Relaxed structures from a DFT study of these cases:
- tetrakis(dimethylamido)hafnium adsorbed on a full inhibitor layer of iodoethane (bound by EtI → C2H5* + I*; 2.7 per nm²) on bare Cu(111)
- the reaction Hf(NMe2)4 → C8H23HfN4* + H* (by C-H scission; Hf(NMe2)4 = tetrakis(dimethylamido)hafnium) at a full inhibitor layer of iodoethane (bound by EtI → C2H5* + I*; 2.7 per nm²) on bare Cu(111)
- the reaction [I]* + Hf(NMe2)4 → NMe2* + [I]Hf(NMe2)3 (Hf(NMe2)4 = tetrakis(dimethylamido)hafnium) at a full inhibitor layer of iodoethane (bound by EtI → C2H5* + I*; 2.7 per nm²) on bare Cu(111)
- the reaction Hf(NMe2)4 → Hf(NMe2)3* + NMe2* (Hf(NMe2)4 = tetrakis(dimethylamido)hafnium) at a full inhibitor layer of iodoethane (bound by EtI → C2H5* + I*; 2.7 per nm²) on bare Cu(111)
- tetrakis(dimethylamido)hafnium adsorbed on a full inhibitor layer of iodoethane (bound by EtI → C2H5* + I*; 2.7 per nm²), less one molecule per cell, on bare Cu(111)
- the reaction Hf(NMe2)4 → C8H23HfN4* + H* (by C-H scission; Hf(NMe2)4 = tetrakis(dimethylamido)hafnium) at a full inhibitor layer of iodoethane (bound by EtI → C2H5* + I*; 2.7 per nm²), less one molecule per cell, on bare Cu(111)
- the reaction Hf(NMe2)4 → Hf(NMe2)3* + NMe2* (Hf(NMe2)4 = tetrakis(dimethylamido)hafnium) at a full inhibitor layer of iodoethane (bound by EtI → C2H5* + I*; 2.7 per nm²), less one molecule per cell, on bare Cu(111)
- the reaction [I]* + Hf(NMe2)4 → NMe2* + [I]Hf(NMe2)3 (Hf(NMe2)4 = tetrakis(dimethylamido)hafnium) at a full inhibitor layer of iodoethane (bound by EtI → C2H5* + I*; 2.7 per nm²), less one molecule per cell, on bare Cu(111)

They can include metastable forms and reference structures, such as a clean host or a free molecule. Learned potentials proposed many of the starting structures, and made any amorphous part.

A slab (C16Cu108H44HfI4N4), relaxed in r2SCAN+rVV10 with the first 54 atoms held:
177
Lattice="13.0813 0 0 -6.5407 11.3288 0 0 0 30" pbc="T T F"
Cu 2.907 0 6
Cu 7.267 0 6
Cu 11.628 0 6
Cu 0.727 1.259 6
Cu 5.087 1.259 6
Cu 9.448 1.259 6
Cu -1.454 2.518 6
Cu 2.907 2.518 6
Cu 7.267 2.518 6
Cu 0.727 3.776 6
Cu 5.087 3.776 6
Cu 9.448 3.776 6
Cu -1.454 5.035 6
Cu 2.907 5.035 6
Cu 7.267 5.035 6
Cu -3.634 6.294 6
Cu 0.727 6.294 6
Cu 5.087 6.294 6
Cu -1.454 7.553 6
Cu 2.907 7.553 6
Cu 7.267 7.553 6
Cu -3.634 8.811 6
Cu 0.727 8.811 6
Cu 5.087 8.811 6
Cu -5.814 10.07 6
Cu -1.453 10.07 6
Cu 2.907 10.07 6
Cu 1.454 0 8.056
Cu 5.814 0 8.056
Cu 10.174 0 8.056
Cu -0.727 1.259 8.056
Cu 3.634 1.259 8.056
Cu 7.994 1.259 8.056
Cu 1.454 2.518 8.056
Cu 5.814 2.518 8.056
Cu 10.174 2.518 8.056
Cu -0.727 3.776 8.056
Cu 3.634 3.776 8.056
Cu 7.994 3.776 8.056
Cu -2.907 5.035 8.056
Cu 1.454 5.035 8.056
Cu 5.814 5.035 8.056
Cu -0.727 6.294 8.056
Cu 3.634 6.294 8.056
Cu 7.994 6.294 8.056
Cu -2.907 7.553 8.056
Cu 1.454 7.553 8.056
Cu 5.814 7.553 8.056
Cu -5.087 8.811 8.056
Cu -0.727 8.811 8.056
Cu 3.634 8.811 8.056
Cu -2.907 10.07 8.056
Cu 1.454 10.07 8.056
Cu 5.814 10.07 8.056
Cu 10.896 1.247 10.075
Cu 2.2 1.259 10.13
Cu 6.539 1.256 10.097
Cu -0.005 2.509 10.053
Cu 4.36 2.492 10.104
Cu 8.722 2.491 10.115
Cu 2.174 3.765 10.077
Cu 6.516 3.764 10.12
Cu 10.881 3.786 10.115
Cu -0.014 5.047 10.117
Cu 4.358 5.031 10.105
Cu 8.714 5.025 10.101
Cu -2.188 6.287 10.075
Cu 2.184 6.271 10.114
Cu 6.544 6.273 10.1
Cu -0.007 7.543 10.104
Cu 4.35 7.546 10.1
Cu 8.718 7.544 10.147
Cu -2.189 8.797 10.148
Cu 2.186 8.816 10.117
Cu 6.548 8.801 10.099
Cu -0.002 10.046 10.097
Cu 4.368 10.046 10.103
Cu -4.368 10.064 10.072
Cu -2.192 11.307 10.097
Cu 2.167 11.318 10.104
Cu 6.514 11.304 10.132
Cu 5.064 1.23 12.119
Cu 0.696 1.297 12.076
Cu -1.437 2.537 12.068
Cu 7.25 2.48 12.134
Cu 9.46 3.739 12.146
Cu 0.684 3.763 12.074
Cu 7.26 5.017 12.14
Cu -3.614 6.289 12.147
Cu 5.078 6.259 12.106
Cu 2.933 7.539 12.129
Cu 7.289 7.521 12.147
Cu 0.735 8.798 12.14
Cu 5.11 8.812 12.127
Cu -1.453 10.02 12.139
Cu -3.66 11.325 12.15
Cu 0.751 11.308 12.101
Cu 11.607 0.016 12.208
Cu 9.491 1.238 12.153
Cu 2.89 2.534 12.205
Cu 5.046 3.733 12.161
Cu 2.885 4.978 12.157
Cu -1.483 5.066 12.195
Cu 0.739 6.254 12.152
Cu -1.472 7.519 12.154
Cu -3.689 8.881 12.196
Cu -5.815 10.088 12.153
Cu 2.952 10.07 12.153
C 10.18 0.043 13.913
C 3.613 3.788 13.914
C -2.107 6.141 13.923
C -4.397 10.114 13.911
H 9.429 0.823 14.142
H 4.679 3.875 14.194
H 3.208 4.787 14.166
H -3.174 6.253 14.181
H -1.66 7.115 14.192
H -5.47 10.236 14.151
H 3.124 10.438 14.204
H -3.972 11.104 14.16
I 7.963 3.713 14.402
I 1.526 7.543 14.4
I 5.752 7.469 14.374
I -0.638 11.293 14.354
H 11.914 1.168 14.652
H 1.881 2.694 14.705
H -1.97 4.104 14.724
H -0.434 4.973 14.716
H 3.395 1.776 14.75
H -4.266 8.112 14.788
H -2.737 9.005 14.809
H 5.523 10.744 14.84
C 11.359 0.25 14.873
C 2.961 2.772 14.863
C -1.509 5.084 14.863
C -3.82 9.101 14.906
H 10.993 0.324 15.904
H 3.12 3.077 15.904
H -1.669 5.379 15.908
H -4.025 9.427 15.933
H 2.035 10.547 16.181
H 1.145 4.68 16.303
H 3.459 5.614 16.263
H -0.456 8.305 16.61
H 4.225 9.344 16.848
H -1.933 7.47 17.113
H 0.688 10.46 17.323
C 1.778 10.506 17.252
C 1.137 4.866 17.388
C 3.356 5.74 17.353
C -1.197 8.232 17.418
H -1.724 9.198 17.457
H 4.003 6.575 17.638
H 8.641 0.13 17.701
H 0.104 5.054 17.689
N 1.984 5.979 17.744
H 3.76 4.833 17.829
H 1.469 3.934 17.874
N 2.385 9.376 17.915
C 3.831 9.442 17.873
H 4.198 10.398 18.277
H 4.278 8.648 18.479
Hf 1.455 7.723 18.671
N -0.567 7.907 18.682
H -2.267 7.003 19.554
C -1.531 7.796 19.753
H -2.094 8.732 19.888
H 2.024 5.416 20.616
N 2.085 7.513 20.591
H -1.028 7.566 20.694
H 2.316 9.579 20.9
C 2.259 6.251 21.279
C 2.431 8.636 21.44
H 3.295 6.122 21.629
H 3.474 8.573 21.787
H 1.609 6.176 22.163
H 1.794 8.681 22.335

A slab (C16Cu108H44HfI4N4), relaxed in r2SCAN+rVV10 with the first 54 atoms held:
177
Lattice="13.0813 0 0 -6.5407 11.3288 0 0 0 30" pbc="T T F"
Cu 2.907 0 6
Cu 7.267 0 6
Cu 11.628 0 6
Cu 0.727 1.259 6
Cu 5.087 1.259 6
Cu 9.448 1.259 6
Cu -1.454 2.518 6
Cu 2.907 2.518 6
Cu 7.267 2.518 6
Cu 0.727 3.776 6
Cu 5.087 3.776 6
Cu 9.448 3.776 6
Cu -1.454 5.035 6
Cu 2.907 5.035 6
Cu 7.267 5.035 6
Cu -3.634 6.294 6
Cu 0.727 6.294 6
Cu 5.087 6.294 6
Cu -1.454 7.553 6
Cu 2.907 7.553 6
Cu 7.267 7.553 6
Cu -3.634 8.811 6
Cu 0.727 8.811 6
Cu 5.087 8.811 6
Cu -5.814 10.07 6
Cu -1.453 10.07 6
Cu 2.907 10.07 6
Cu 1.454 0 8.056
Cu 5.814 0 8.056
Cu 10.174 0 8.056
Cu -0.727 1.259 8.056
Cu 3.634 1.259 8.056
Cu 7.994 1.259 8.056
Cu 1.454 2.518 8.056
Cu 5.814 2.518 8.056
Cu 10.174 2.518 8.056
Cu -0.727 3.776 8.056
Cu 3.634 3.776 8.056
Cu 7.994 3.776 8.056
Cu -2.907 5.035 8.056
Cu 1.454 5.035 8.056
Cu 5.814 5.035 8.056
Cu -0.727 6.294 8.056
Cu 3.634 6.294 8.056
Cu 7.994 6.294 8.056
Cu -2.907 7.553 8.056
Cu 1.454 7.553 8.056
Cu 5.814 7.553 8.056
Cu -5.087 8.811 8.056
Cu -0.727 8.811 8.056
Cu 3.634 8.811 8.056
Cu -2.907 10.07 8.056
Cu 1.454 10.07 8.056
Cu 5.814 10.07 8.056
Cu -0.005 2.509 10.05
Cu 10.897 1.248 10.071
Cu 2.199 1.26 10.123
Cu 6.539 1.257 10.094
Cu 4.361 2.491 10.101
Cu 8.723 2.491 10.113
Cu 2.175 3.766 10.075
Cu 6.515 3.765 10.118
Cu 10.881 3.786 10.114
Cu -0.014 5.047 10.115
Cu 4.357 5.031 10.102
Cu 8.714 5.024 10.099
Cu -2.187 6.285 10.07
Cu 2.185 6.27 10.114
Cu 6.543 6.273 10.097
Cu -0.005 7.542 10.101
Cu 4.348 7.546 10.097
Cu 8.717 7.54 10.14
Cu -2.185 8.797 10.141
Cu 2.187 8.817 10.117
Cu 6.548 8.803 10.098
Cu 0 10.046 10.094
Cu 4.368 10.047 10.099
Cu -4.368 10.064 10.065
Cu -2.194 11.307 10.097
Cu 2.168 11.318 10.1
Cu 6.515 11.305 10.126
Cu 5.064 1.227 12.116
Cu 9.494 1.239 12.148
Cu 0.695 1.301 12.069
Cu -1.437 2.538 12.066
Cu 7.25 2.481 12.13
Cu 9.461 3.74 12.145
Cu 0.685 3.762 12.072
Cu 7.261 5.019 12.135
Cu -3.611 6.287 12.146
Cu 0.737 6.25 12.147
Cu 5.076 6.26 12.1
Cu -1.473 7.518 12.147
Cu 2.93 7.541 12.133
Cu 7.29 7.523 12.141
Cu 0.732 8.8 12.136
Cu 5.112 8.814 12.119
Cu -1.455 10.022 12.134
Cu 2.953 10.073 12.15
Cu -3.666 11.321 12.149
Cu 0.751 11.311 12.094
Cu 11.607 0.017 12.197
Cu 2.89 2.534 12.195
Cu 5.044 3.734 12.156
Cu 2.887 4.976 12.16
Cu -1.484 5.065 12.195
Cu -3.683 8.872 12.168
Cu -5.806 10.09 12.152
C 10.163 0.028 13.904
C 3.654 3.806 13.917
C -2.102 6.138 13.932
C -4.45 10.199 13.902
H 9.443 0.834 14.143
H 4.723 3.91 14.182
H 3.234 4.791 14.194
H -3.169 6.246 14.193
H -1.658 7.115 14.189
H -5.517 10.322 14.165
H 3.072 10.441 14.185
H -4.016 11.18 14.168
I 7.968 3.716 14.397
I 1.47 7.534 14.392
I 5.744 7.468 14.367
I -0.61 11.273 14.359
H 11.935 1.079 14.662
H 3.482 1.763 14.684
H 1.961 2.668 14.728
H -0.421 4.96 14.705
H -4.316 8.172 14.716
H -2.775 9.043 14.703
C 3.045 2.75 14.848
H -1.97 4.112 14.758
C -3.852 9.152 14.843
H 5.486 10.646 14.807
C 11.353 0.174 14.862
C -1.492 5.088 14.873
H 10.994 0.237 15.897
H 3.242 3.014 15.893
H -1.621 5.404 15.917
H -4.011 9.451 15.886
H 1.651 4.819 16.12
H 2.081 10.65 16.289
H 3.702 6.258 16.633
H -2.48 7.367 16.682
H -1.299 8.685 16.717
H 3.092 9.294 16.81
C 1.416 4.91 17.192
C 2.436 10.092 17.169
H 0.332 4.837 17.302
C -1.923 8.044 17.348
H -0.003 11.149 17.526
H 1.875 4.047 17.7
N 1.894 6.156 17.735
C 3.335 6.271 17.672
H -2.669 8.685 17.848
H 3.042 10.786 17.773
N 1.333 9.555 17.927
H 3.674 7.212 18.125
H 3.833 5.451 18.212
N -1.116 7.313 18.299
C 0.429 10.596 18.374
H -2.428 5.669 18.512
Hf 0.866 7.683 18.585
H -0.411 10.172 18.941
H 7.472 -0.001 19.026
C -1.917 6.431 19.12
H -2.695 6.98 19.673
H -1.292 5.913 19.853
H 1.687 5.473 20.542
N 1.247 7.524 20.584
H 0.907 9.559 20.996
C 1.613 6.296 21.257
C 1.181 8.634 21.51
H 2.586 6.388 21.765
H 0.874 6.016 22.024
H 2.148 8.808 22.007
H 0.436 8.459 22.302

A slab (C16Cu108H44HfI4N4), relaxed in r2SCAN+rVV10 with the first 54 atoms held:
177
Lattice="13.0813 0 0 -6.5407 11.3288 0 0 0 30" pbc="T T F"
Cu 2.907 0 6
Cu 7.267 0 6
Cu 11.628 0 6
Cu 0.727 1.259 6
Cu 5.087 1.259 6
Cu 9.448 1.259 6
Cu -1.454 2.518 6
Cu 2.907 2.518 6
Cu 7.267 2.518 6
Cu 0.727 3.776 6
Cu 5.087 3.776 6
Cu 9.448 3.776 6
Cu -1.454 5.035 6
Cu 2.907 5.035 6
Cu 7.267 5.035 6
Cu -3.634 6.294 6
Cu 0.727 6.294 6
Cu 5.087 6.294 6
Cu -1.454 7.553 6
Cu 2.907 7.553 6
Cu 7.267 7.553 6
Cu -3.634 8.811 6
Cu 0.727 8.811 6
Cu 5.087 8.811 6
Cu -5.814 10.07 6
Cu -1.453 10.07 6
Cu 2.907 10.07 6
Cu 1.454 0 8.056
Cu 5.814 0 8.056
Cu 10.174 0 8.056
Cu -0.727 1.259 8.056
Cu 3.634 1.259 8.056
Cu 7.994 1.259 8.056
Cu 1.454 2.518 8.056
Cu 5.814 2.518 8.056
Cu 10.174 2.518 8.056
Cu -0.727 3.776 8.056
Cu 3.634 3.776 8.056
Cu 7.994 3.776 8.056
Cu -2.907 5.035 8.056
Cu 1.454 5.035 8.056
Cu 5.814 5.035 8.056
Cu -0.727 6.294 8.056
Cu 3.634 6.294 8.056
Cu 7.994 6.294 8.056
Cu -2.907 7.553 8.056
Cu 1.454 7.553 8.056
Cu 5.814 7.553 8.056
Cu -5.087 8.811 8.056
Cu -0.727 8.811 8.056
Cu 3.634 8.811 8.056
Cu -2.907 10.07 8.056
Cu 1.454 10.07 8.056
Cu 5.814 10.07 8.056
Cu -0.003 2.512 10.031
Cu 6.541 1.241 10.112
Cu 2.184 1.255 10.136
Cu 10.9 1.254 10.107
Cu 4.354 2.505 10.076
Cu 8.715 2.513 10.069
Cu -2.182 3.781 10.126
Cu 2.173 3.755 10.118
Cu 6.517 3.764 10.131
Cu -0.016 5.025 10.129
Cu 4.355 5.015 10.124
Cu 8.709 5.027 10.115
Cu -2.186 6.289 10.073
Cu 2.17 6.284 10.073
Cu 6.536 6.281 10.08
Cu 0.001 7.549 10.118
Cu 4.351 7.525 10.102
Cu 8.723 7.547 10.14
Cu -2.191 8.799 10.142
Cu 2.191 8.817 10.146
Cu 6.549 8.794 10.099
Cu -4.366 10.064 10.062
Cu 0 10.056 10.08
Cu 4.353 10.059 10.07
Cu -2.186 11.307 10.113
Cu 2.179 11.313 10.127
Cu 6.528 11.316 10.129
Cu 5.061 1.239 12.114
Cu 0.704 1.285 12.12
Cu 9.45 1.291 12.107
Cu -1.429 2.533 12.12
Cu 7.235 2.493 12.119
Cu 0.7 3.752 12.131
Cu 9.45 3.771 12.127
Cu 2.875 5.026 12.108
Cu 7.255 5.007 12.133
Cu -3.622 6.297 12.148
Cu 0.723 6.277 12.132
Cu 5.077 6.27 12.137
Cu -1.468 7.54 12.145
Cu 7.262 7.532 12.144
Cu 2.928 7.552 12.139
Cu 0.753 8.796 12.138
Cu 5.099 8.793 12.066
Cu -5.806 10.055 12.133
Cu -1.442 10.06 12.148
Cu -3.649 11.296 12.142
Cu 0.732 11.324 12.14
Cu 2.944 2.485 12.214
Cu 5.039 3.71 12.2
Cu -1.497 5.094 12.212
Cu -3.678 8.867 12.202
Cu 2.985 10.085 12.242
Cu 5.076 11.298 12.154
H 0.003 2.507 13.123
C -2.099 6.163 13.948
C -4.403 10.083 13.918
C 4.026 2.897 14.014
C 4.119 10.663 14.016
H 11.337 0.217 14.087
H -5.485 10.164 14.144
H -4.03 11.104 14.127
H -3.165 6.312 14.193
H -1.627 7.131 14.192
H 2.972 3.093 14.274
H 4.512 3.858 14.251
I 8.549 2.577 14.414
I 6.572 6.212 14.438
I 2.196 6.253 14.414
H 5.564 9.069 14.412
I 0.131 9.966 14.435
H 3.16 11.021 14.408
H 4.113 0.852 14.805
H 5.662 1.671 14.784
H -2.085 4.176 14.842
H -0.487 4.932 14.79
H -2.698 9.039 14.802
C 4.666 9.522 14.843
C 4.592 1.824 14.939
C -1.551 5.122 14.937
H -4.219 8.142 14.9
C -3.775 9.138 14.945
H 3.932 8.722 14.965
H -1.023 2.038 15.101
H 1.048 1.489 15.54
C 11.693 1.418 15.922
H 4.966 9.845 15.86
H 4.46 2.116 15.99
H -1.684 5.478 15.968
H -3.918 9.51 15.971
H 10.626 1.39 16.113
H -5.281 11.198 16.23
C 0.856 0.866 16.417
N 12.503 0.774 16.693
H 2.936 10.156 16.845
H 8.441 0.254 16.867
H 6.95 8.244 16.904
H 4.637 7.359 17.018
H 1.365 1.285 17.287
C 2.365 10.821 17.507
C 6.815 8.627 17.924
C 4.564 7.758 18.039
H 7.43 9.538 18.019
H 1.564 10.216 17.952
H 3.522 8.022 18.23
N 5.418 8.913 18.216
Hf 5.141 10.886 18.353
N 9.763 0.091 18.525
H 7.237 7.895 18.625
H 4.844 6.951 18.73
H 8.587 1.814 18.831
C 9.036 0.987 19.397
H -1.114 2.15 19.38
N 12.764 0.262 19.889
H 8.221 0.462 19.912
H 0.532 2.2 20.021
C -0.438 1.693 20.114
H 9.698 1.406 20.155
H 7.196 9.889 20.621
H 1.603 0.057 20.744
C -5.948 10.96 20.819
H -0.839 1.917 21.112
H -6.283 11.093 21.857

A slab (C16Cu108H44HfI4N4), relaxed in r2SCAN+rVV10 with the first 54 atoms held:
177
Lattice="13.0813 0 0 -6.5407 11.3288 0 0 0 30" pbc="T T F"
Cu 2.907 0 6
Cu 7.267 0 6
Cu 11.628 0 6
Cu 0.727 1.259 6
Cu 5.087 1.259 6
Cu 9.448 1.259 6
Cu -1.454 2.518 6
Cu 2.907 2.518 6
Cu 7.267 2.518 6
Cu 0.727 3.776 6
Cu 5.087 3.776 6
Cu 9.448 3.776 6
Cu -1.454 5.035 6
Cu 2.907 5.035 6
Cu 7.267 5.035 6
Cu -3.634 6.294 6
Cu 0.727 6.294 6
Cu 5.087 6.294 6
Cu -1.454 7.553 6
Cu 2.907 7.553 6
Cu 7.267 7.553 6
Cu -3.634 8.811 6
Cu 0.727 8.811 6
Cu 5.087 8.811 6
Cu -5.814 10.07 6
Cu -1.453 10.07 6
Cu 2.907 10.07 6
Cu 1.454 0 8.056
Cu 5.814 0 8.056
Cu 10.174 0 8.056
Cu -0.727 1.259 8.056
Cu 3.634 1.259 8.056
Cu 7.994 1.259 8.056
Cu 1.454 2.518 8.056
Cu 5.814 2.518 8.056
Cu 10.174 2.518 8.056
Cu -0.727 3.776 8.056
Cu 3.634 3.776 8.056
Cu 7.994 3.776 8.056
Cu -2.907 5.035 8.056
Cu 1.454 5.035 8.056
Cu 5.814 5.035 8.056
Cu -0.727 6.294 8.056
Cu 3.634 6.294 8.056
Cu 7.994 6.294 8.056
Cu -2.907 7.553 8.056
Cu 1.454 7.553 8.056
Cu 5.814 7.553 8.056
Cu -5.087 8.811 8.056
Cu -0.727 8.811 8.056
Cu 3.634 8.811 8.056
Cu -2.907 10.07 8.056
Cu 1.454 10.07 8.056
Cu 5.814 10.07 8.056
Cu -0.005 2.51 10.031
Cu 6.537 1.239 10.111
Cu 10.907 1.244 10.116
Cu 2.184 1.261 10.127
Cu 4.355 2.508 10.076
Cu 8.716 2.509 10.069
Cu 2.173 3.761 10.119
Cu 6.519 3.761 10.138
Cu 10.898 3.77 10.123
Cu -0.015 5.028 10.121
Cu 4.36 5.019 10.13
Cu 8.712 5.025 10.128
Cu -2.19 6.286 10.072
Cu 2.176 6.284 10.073
Cu 6.534 6.28 10.083
Cu -0.005 7.544 10.121
Cu 4.365 7.541 10.128
Cu 8.708 7.524 10.11
Cu -2.173 8.799 10.104
Cu 2.185 8.805 10.13
Cu 6.55 8.813 10.147
Cu -4.37 10.068 10.059
Cu -0.001 10.058 10.079
Cu 4.361 10.057 10.072
Cu -2.204 11.311 10.13
Cu 2.178 11.307 10.12
Cu 6.532 11.315 10.122
Cu 5.061 1.243 12.114
Cu 0.692 1.307 12.096
Cu 9.457 1.256 12.097
Cu -1.44 2.525 12.142
Cu 7.252 2.484 12.128
Cu 0.69 3.762 12.13
Cu 9.452 3.754 12.131
Cu 2.881 5.034 12.115
Cu 7.266 4.995 12.133
Cu 0.721 6.273 12.13
Cu 5.091 6.288 12.149
Cu -1.47 7.527 12.148
Cu 2.926 7.54 12.142
Cu -3.649 8.813 12.06
Cu 0.743 8.791 12.13
Cu -1.474 10.06 12.136
Cu 0.729 11.314 12.135
Cu 2.946 2.503 12.193
Cu 5.049 3.713 12.219
Cu -1.499 5.082 12.181
Cu -3.614 6.284 12.181
Cu 7.266 7.544 12.151
Cu 5.101 8.838 12.152
Cu 2.966 10.05 12.18
Cu -5.751 10.082 12.205
Cu -3.678 11.293 12.186
Cu 5.086 11.283 12.172
H -0.016 2.501 13.116
C -2.266 6.476 13.932
C 4.014 2.925 14.014
C 4.268 10.373 13.965
C -4.722 10.662 14.009
H 11.199 0.049 14.21
H 2.34 0.285 14.214
H 2.934 2.981 14.241
H -3.309 6.697 14.217
H -1.736 7.418 14.162
H 3.198 10.457 14.224
H 4.364 3.932 14.282
H -5.763 10.885 14.288
I 8.785 2.335 14.423
I 2.147 6.273 14.427
I -0.023 9.966 14.406
I 6.644 6.058 14.45
H -0.733 5.067 14.64
H 5.98 9.191 14.666
H -3.11 9.347 14.661
H 4.33 0.887 14.768
H 5.762 1.897 14.82
H 4.441 8.361 14.795
H -4.716 8.634 14.812
C 4.677 1.909 14.939
H -2.409 4.534 14.866
C -1.746 5.4 14.886
C 4.919 9.339 14.882
C -4.153 9.566 14.906
H 0.356 2.472 15.277
H -1.462 2.848 15.489
C -0.593 2.259 15.766
H -1.716 5.782 15.916
H 4.841 9.645 15.936
H 4.468 2.154 15.991
H -4.17 9.854 15.968
H 1.31 0.791 16.28
H 2.589 9.529 16.34
H 2.262 11.257 16.432
N -0.703 1.331 16.654
H 6.813 10.817 16.889
C 0.498 0.554 16.97
H 9.345 4.244 16.977
C 2.368 10.344 17.039
H 7.318 2.844 17.101
H 1.391 10.143 17.497
C 9.687 3.754 17.897
H 10.789 3.761 17.876
H 0.815 0.772 17.991
Hf 10.637 1.038 18.036
H 7.378 1.317 17.995
C 7.728 2.35 17.991
N 9.175 2.396 17.996
N 3.416 10.49 18.044
H 3.936 8.453 18.131
H 9.379 4.37 18.753
C 3.611 9.268 18.791
H 7.321 2.856 18.877
H 2.676 8.948 19.27
H 6.094 10.849 19.536
H 4.36 9.403 19.572
N 11.575 1.329 19.791
C 12.499 0.318 20.273
H 10.67 3.117 20.406
H 0.408 0.745 20.484
C 11.38 2.377 20.772
H -0.757 2.888 21.002
H 5.595 11.179 21.199
H 10.988 1.97 21.714

A slab (C8Cu108H20I4), relaxed in r2SCAN+rVV10 with the first 54 atoms held:
140
Lattice="13.0813 0 0 -6.5407 11.3288 0 0 0 22.5" pbc="T T F"
Cu 2.907 0 6
Cu 7.267 0 6
Cu 11.628 0 6
Cu 0.727 1.259 6
Cu 5.087 1.259 6
Cu 9.448 1.259 6
Cu -1.454 2.518 6
Cu 2.907 2.518 6
Cu 7.267 2.518 6
Cu 0.727 3.776 6
Cu 5.087 3.776 6
Cu 9.448 3.776 6
Cu -1.454 5.035 6
Cu 2.907 5.035 6
Cu 7.267 5.035 6
Cu -3.634 6.294 6
Cu 0.727 6.294 6
Cu 5.087 6.294 6
Cu -1.454 7.553 6
Cu 2.907 7.553 6
Cu 7.267 7.553 6
Cu -3.634 8.811 6
Cu 0.727 8.811 6
Cu 5.087 8.811 6
Cu -5.814 10.07 6
Cu -1.453 10.07 6
Cu 2.907 10.07 6
Cu 1.454 0 8.056
Cu 5.814 0 8.056
Cu 10.174 0 8.056
Cu -0.727 1.259 8.056
Cu 3.634 1.259 8.056
Cu 7.994 1.259 8.056
Cu 1.454 2.518 8.056
Cu 5.814 2.518 8.056
Cu 10.174 2.518 8.056
Cu -0.727 3.776 8.056
Cu 3.634 3.776 8.056
Cu 7.994 3.776 8.056
Cu -2.907 5.035 8.056
Cu 1.454 5.035 8.056
Cu 5.814 5.035 8.056
Cu -0.727 6.294 8.056
Cu 3.634 6.294 8.056
Cu 7.994 6.294 8.056
Cu -2.907 7.553 8.056
Cu 1.454 7.553 8.056
Cu 5.814 7.553 8.056
Cu -5.087 8.811 8.056
Cu -0.727 8.811 8.056
Cu 3.634 8.811 8.056
Cu -2.907 10.07 8.056
Cu 1.454 10.07 8.056
Cu 5.814 10.07 8.056
Cu 10.9 1.233 10.102
Cu 2.175 1.253 10.141
Cu 0.006 2.504 10.108
Cu 4.347 2.504 10.137
Cu 8.7 2.508 10.097
Cu 2.174 3.765 10.079
Cu 6.533 3.763 10.079
Cu 10.892 3.768 10.062
Cu 0.004 5.02 10.095
Cu 4.352 5.026 10.122
Cu 8.712 5.045 10.118
Cu -2.195 6.291 10.099
Cu 2.18 6.281 10.114
Cu 6.531 6.283 10.116
Cu -0.007 7.547 10.063
Cu 4.356 7.545 10.079
Cu 8.717 7.547 10.079
Cu -2.191 8.806 10.119
Cu 2.179 8.806 10.113
Cu 6.531 8.809 10.116
Cu -4.361 10.051 10.143
Cu -0.002 10.068 10.118
Cu 4.349 10.067 10.15
Cu -2.182 11.324 10.078
Cu 2.172 11.321 10.081
Cu 6.539 11.32 10.068
Cu 6.538 1.237 10.151
Cu 9.471 1.275 12.112
Cu 7.291 2.513 12.149
Cu 11.598 2.541 12.094
Cu 5.085 3.761 12.134
Cu 9.463 3.779 12.103
Cu -1.476 5 12.083
Cu 7.283 5.044 12.128
Cu 0.705 6.263 12.092
Cu 5.09 6.282 12.144
Cu -1.449 7.527 12.102
Cu 2.893 7.537 12.119
Cu 7.276 7.561 12.12
Cu 0.72 8.78 12.112
Cu 5.08 8.808 12.147
Cu -1.451 10.049 12.11
Cu 7.232 10.087 12.15
Cu -3.63 11.326 12.132
Cu 11.674 0.019 12.192
Cu 0.682 1.234 12.16
Cu 5.088 1.261 12.155
Cu 2.852 2.559 12.209
Cu 0.713 3.734 12.164
Cu 2.891 4.986 12.152
Cu 9.428 6.31 12.2
Cu -3.677 8.755 12.208
Cu 2.9 10.118 12.179
Cu 0.794 11.313 12.232
C 0.119 0.063 13.908
C 2.04 3.962 13.917
C -3.855 7.525 13.992
C 1.811 10.823 14.005
H 0.855 0.853 14.147
H 0.959 4.09 14.126
H 2.43 4.981 14.11
H -3.325 6.576 14.202
H 2.629 10.093 14.159
H -5.87 10.47 14.168
H -3.11 8.283 14.272
H 0.929 10.271 14.348
I 6.52 3.88 14.37
I -0.028 7.364 14.367
I 4.273 7.56 14.387
I -2.144 11.21 14.372
H 9.318 1.412 14.531
H 4.7 10.812 14.714
H 11.58 1.214 14.795
H 7.301 6.825 14.752
H 7.491 8.571 14.819
C 12.028 0.222 14.88
C 8.584 0.695 14.918
H 3.699 2.958 14.922
C 8.024 7.624 14.923
H 2.198 2.047 14.976
C 2.617 3.053 15.002
H 7.656 1.247 15.064
H 12.37 0.098 15.914
H 8.939 0.37 15.904
H 2.396 3.472 15.99
H 8.348 7.549 15.967
